Relaxed crystal structures

BaCuFeF6 (R-3m), relaxed in r2SCAN+U:
{"group": "R-3m", "cell": {"a": 5.927, "c": 28.816}, "sites": [["Ba", "6c", 0, 0, 0.1223], ["Cu", "6c", 0, 0, 0.3778], ["Fe", "3a", 0, 0, 0], ["Fe", "3b", 0, 0, 0.5], ["F", "18h", 0.1458, 0.8542, 0.0435], ["F", "18h", 0.1608, 0.8392, 0.4646]]}

BaCuFeF6 (P21/c), relaxed in r2SCAN+U:
{"group": "P2_1/c", "cell": {"a": 5.39, "b": 10.556, "c": 9.053, "beta": 90.4}, "sites": [["Ba", "4e", 0.2648, 0.6877, -0.0217], ["Cu", "4e", 0.1936, 0.1287, 0.214], ["Fe", "4e", 0.2937, 0.0924, 0.7973], ["F", "4e", 0.3488, 0.1479, 1], ["F", "4e", 0.2317, 0.0652, 0.58], ["F", "4e", 0.4833, 0.2725, 0.7656], ["F", "4e", 0.1196, 0.9312, 0.8547], ["F", "4e", 1.0007, 0.2231, 0.7849], ["F", "4e", 0.6425, 0.0296, 0.7496]]}

BaCuFeF6 (P21/c), relaxed in r2SCAN+U:
{"group": "P2_1/c", "cell": {"a": 7.916, "b": 5.868, "c": 11.153, "beta": 90.73}, "sites": [["Ba", "4e", 0.242, 0.544, 0.0326], ["Cu", "4e", 0.9984, 0.0453, 0.1446], ["Fe", "4e", 0.5002, 0.0527, 0.1446], ["F", "4e", 0.0416, 0.2301, 0.942], ["F", "4e", 0.4715, 0.2172, 0.98], ["F", "4e", 0.0393, 0.3524, 0.1872], ["F", "4e", 0.4679, 0.3953, 0.2015], ["F", "4e", 0.2398, 0.9787, 0.1388], ["F", "4e", 0.7596, 0.1236, 0.1354]]}

BaCuFeF6 (P212121), relaxed in r2SCAN+U:
{"group": "P2_12_12_1", "cell": {"a": 9.183, "b": 5.521, "c": 10.338}, "sites": [["Ba", "4a", 0.457, 0.731, 0.9432], ["Cu", "4a", 0.1338, 0.2926, 0.8452], ["Fe", "4a", 0.7582, 0.3001, 0.8661], ["F", "4a", 0.7193, 0.5135, 0.0281], ["F", "4a", 0.8981, 0.6002, 0.8055], ["F", "4a", 0.5953, 0.451, 0.7776], ["F", "4a", 0.7342, 0.0104, 0.7382], ["F", "4a", 0.9518, 0.1828, 0.9293], ["F", "4a", 0.6775, 0.035, 0.9965]]}

BaCuFeF6 (P21/c), relaxed in r2SCAN+U:
{"group": "P2_1/n", "cell": {"a": 5.446, "b": 8.163, "c": 11.639, "beta": 90.78}, "sites": [["Ba", "4e", 0.7574, 0.4671, 0.1483], ["Cu", "4e", 0.2153, 0.1343, 0.0856], ["Fe", "4e", 0.2876, 0.769, 0.1243], ["F", "4e", 0.4814, 0.6926, 0.2611], ["F", "4e", 0.5702, 0.7287, 0.0183], ["F", "4e", 0.2186, 0.5314, 0.0898], ["F", "4e", 0.1003, 0.8131, 0.9796], ["F", "4e", 0.4404, 0.9854, 0.154], ["F", "4e", 0.9922, 0.7803, 0.2133]]}

BaCuFeF6 (P212121), relaxed in r2SCAN+U:
{"group": "P2_12_12_1", "cell": {"a": 9.338, "b": 5.466, "c": 10.477}, "sites": [["Ba", "4a", 0.4203, 0.7315, 0.9334], ["Fe", "4a", 0.091, 0.3297, 0.8413], ["Cu", "4a", 0.7347, 0.2764, 0.8854], ["F", "4a", 0.6999, 0.4522, 0.0421], ["F", "4a", 0.9368, 0.6177, 0.808], ["F", "4a", 0.5805, 0.4245, 0.7997], ["F", "4a", 0.7541, 0.0462, 0.7493], ["F", "4a", 0.9204, 0.1959, 0.9497], ["F", "4a", 0.6503, -0.0297, 0.0062]]}

BaCuFeF6 (Pnma), relaxed in r2SCAN+U:
{"group": "Pnma", "cell": {"a": 6.741, "b": 7.41, "c": 9.977}, "sites": [["Ba", "4c", 0.0224, 0.25, 0.3871], ["Cu", "4c", 0.1818, 0.25, 0.7436], ["Fe", "4a", 0, 0, 0], ["F", "4c", 0.0879, 0.25, 0.9577], ["F", "4c", 0.4266, 0.25, 0.8329], ["F", "8d", 0.121, 0.5627, 0.8216], ["F", "8d", 0.2264, 0.0483, 0.5709]]}

BaCuFeF6 (P21/c), relaxed in r2SCAN+U:
{"group": "P2_1/c", "cell": {"a": 7.459, "b": 9.928, "c": 6.817, "beta": 94.68}, "sites": [["Ba", "4e", 0.2394, 0.1095, 0.5126], ["Cu", "4e", 0.2573, 0.7307, 0.8329], ["Fe", "2a", 0, 0, 0], ["Fe", "2b", 0.5, 0, 0], ["F", "4e", 0.069, 0.5912, 0.7696], ["F", "4e", 0.0901, 0.168, 0.1478], ["F", "4e", 0.233, 0.6678, 0.0949], ["F", "4e", 0.2447, 0.0085, 0.8893], ["F", "4e", 0.4431, 0.5401, 0.777], ["F", "4e", 0.4984, 0.6973, 0.4253]]}

BaCuFeF6 (P21/c), relaxed in r2SCAN+U:
{"group": "P2_1/c", "cell": {"a": 7.072, "b": 10.117, "c": 6.877, "beta": 91.4}, "sites": [["Ba", "4e", 0.2466, 0.1181, 0.4913], ["Fe", "4e", 0.2411, 0.7286, 0.8087], ["Cu", "2a", 0, 0, 0], ["Cu", "2b", 0.5, 0, 0], ["F", "4e", 0.0709, 0.5578, 0.7558], ["F", "4e", 0.0343, 0.2015, 0.1517], ["F", "4e", 0.2213, 0.6484, 0.0841], ["F", "4e", 0.2492, 0.0359, 0.9094], ["F", "4e", 0.4393, 0.5762, 0.8004], ["F", "4e", 0.4989, 0.675, 0.3844]]}

BaCuFeF6 (P212121), relaxed in r2SCAN+U:
{"group": "P2_12_12_1", "cell": {"a": 10.993, "b": 7.899, "c": 5.908}, "sites": [["Ba", "4a", 0.0245, 0.2491, 0.2925], ["Cu", "4a", 0.1466, -0.0003, 0.8012], ["Fe", "4a", 0.1466, 0.4995, 0.7993], ["F", "4a", 0.9444, 0.0342, 0.9838], ["F", "4a", 0.9649, 0.4669, 0.9584], ["F", "4a", 0.1862, 0.0376, 0.1161], ["F", "4a", 0.1918, 0.467, 0.1214], ["F", "4a", 0.1439, 0.2362, 0.732], ["F", "4a", 0.1397, 0.763, 0.8686]]}

BaCuFeF6 (P-1), relaxed in r2SCAN+U:
{"group": "P-1", "cell": {"a": 5.598, "b": 7.374, "c": 13.072, "alpha": 80.64, "beta": 88.8, "gamma": 69.95}, "sites": [["Ba", "2i", 0.0745, 0.3896, 0.3381], ["Ba", "2i", 0.3196, 0.8827, 0.1491], ["Cu", "2i", 0.0708, 0.3513, 0.9493], ["Cu", "2i", 0.414, 0.6624, 0.9007], ["Fe", "2i", 0.2728, 0.0012, 0.6635], ["Fe", "2i", 0.3473, 0.7142, 0.4548], ["F", "2i", 0.0198, 0.9103, 0.7348], ["F", "2i", 0.0524, 0.1524, 0.5477], ["F", "2i", 0.0958, 0.8198, 0.9637], ["F", "2i", 0.2094, 0.2102, 0.744], ["F", "2i", 0.2422, 0.4986, 0.8519], ["F", "2i", 0.2511, 0.5285, 0.1275], ["F", "2i", 0.2668, 0.4584, 0.5195], ["F", "2i", 0.321, 0.6457, 0.3183], ["F", "2i", 0.3583, 0.7577, 0.6031], ["F", "2i", 0.4031, 0.2007, 0.0198], ["F", "2i", 0.4286, 0.9638, 0.4001], ["F", "2i", 0.4726, 0.1583, 0.2261]]}
